Relaxed point defects in Mg2NbN3 (P21/c)

Each is one defect in a periodic cell, named by the atoms that it adds and removes. Nearby atoms may have rearranged, and its site needn't be the most stable one. Unless it was free, the lattice is the bulk crystal's, which may come from another functional.

One N vacancy (Mg32N47Nb16), relaxed in r2SCAN:
95
Lattice="3.5551 0 -10.1128 5.3756 -9.29 -0.0067 0 -18.5799 0" pbc="T T T"
Mg 7.619 -22.482 -10.068
Mg 7.571 -19.345 -10.066
Mg 4.904 -14.616 -10.093
Mg 7.622 -13.176 -10.071
Mg 4.921 -11.61 -10.052
Mg 7.587 -10.028 -10.085
Mg 4.913 -8.527 -10.112
Mg 7.465 -6.94 -10.103
Mg 4.925 -20.92 -10.047
N 8.474 -24.062 -8.828
N 8.448 -20.849 -8.757
N 5.76 -19.406 -8.776
N 3.172 -17.76 -8.805
N 5.759 -16.175 -8.789
N 8.461 -14.771 -8.805
N 5.875 -13.168 -8.751
N 8.447 -11.557 -8.754
N 5.754 -10.098 -8.785
N 3.166 -8.485 -8.773
N 5.752 -6.889 -8.767
N 5.869 -22.47 -8.748
Nb 3.855 -16.271 -7.696
Nb 3.858 -6.985 -7.682
Nb 6.533 -23.999 -7.587
Mg 6.686 -17.81 -7.59
Nb 6.549 -14.735 -7.599
Mg 4.022 -13.16 -7.569
Mg 6.693 -8.516 -7.586
Mg 4.013 -3.874 -7.563
Nb 6.859 -20.904 -7.523
Nb 4.165 -19.383 -7.494
Nb 6.856 -11.637 -7.521
Nb 4.176 -10.081 -7.51
N 7.538 -22.43 -6.384
N 4.936 -20.825 -6.366
N 4.838 -17.827 -6.399
N 2.266 -16.195 -6.41
N 4.959 -14.746 -6.367
N 7.538 -13.13 -6.38
N 4.939 -11.535 -6.369
N 2.246 -10.131 -6.354
N 4.837 -8.537 -6.395
N 2.258 -6.906 -6.4
N 4.954 -5.452 -6.361
N 2.25 -0.83 -6.358
Mg 3.091 -17.828 -5.095
Mg 5.78 -16.284 -5.095
Mg 3.149 -14.669 -5.123
Mg 3.07 -8.523 -5.105
Mg 5.783 -6.99 -5.095
Mg 3.131 -5.4 -5.073
Mg 5.79 -22.447 -5.031
Mg 3.136 -20.883 -4.997
Mg 5.85 -19.339 -5.016
Mg 5.799 -13.169 -5.026
Mg 3.148 -11.602 -5.019
Mg 5.861 -10.05 -5.038
N 6.664 -27.015 -3.712
N 3.981 -22.389 -3.72
N 4.092 -19.327 -3.697
N 3.977 -16.328 -3.725
N 1.372 -14.746 -3.712
N 3.973 -13.124 -3.731
N 1.301 -11.681 -3.682
N 6.664 -11.658 -3.696
N 4.093 -10.057 -3.703
N 1.328 -8.458 -3.742
N 4.021 -7.03 -3.711
N 1.401 -5.443 -3.709
Nb 2.254 -16.173 -2.716
Nb 4.761 -8.529 -2.655
Mg 4.9 -23.972 -2.563
Nb 2.058 -6.98 -2.583
Mg 2.225 -19.328 -2.505
Nb 4.784 -17.882 -2.507
Mg 4.929 -14.697 -2.531
Nb 2.39 -13.082 -2.492
Mg 2.229 -10.06 -2.507
Nb 2.364 -3.882 -2.45
Nb 5.026 -20.942 -2.435
Nb 5.096 -11.588 -2.446
N 3.018 -14.717 -1.357
N 3.172 -20.983 -1.324
N 5.756 -19.366 -1.33
N 3.187 -17.781 -1.296
N 0.463 -13.097 -1.293
N 3.157 -11.684 -1.316
N 5.767 -10.092 -1.316
N 3.203 -8.442 -1.324
N 0.487 -7.014 -1.342
N 3.07 -5.397 -1.335
N 0.472 -3.812 -1.295
Mg 1.383 -17.848 -0.025
Mg 3.987 -16.24 -0.039
Mg 1.301 -5.394 -0.003
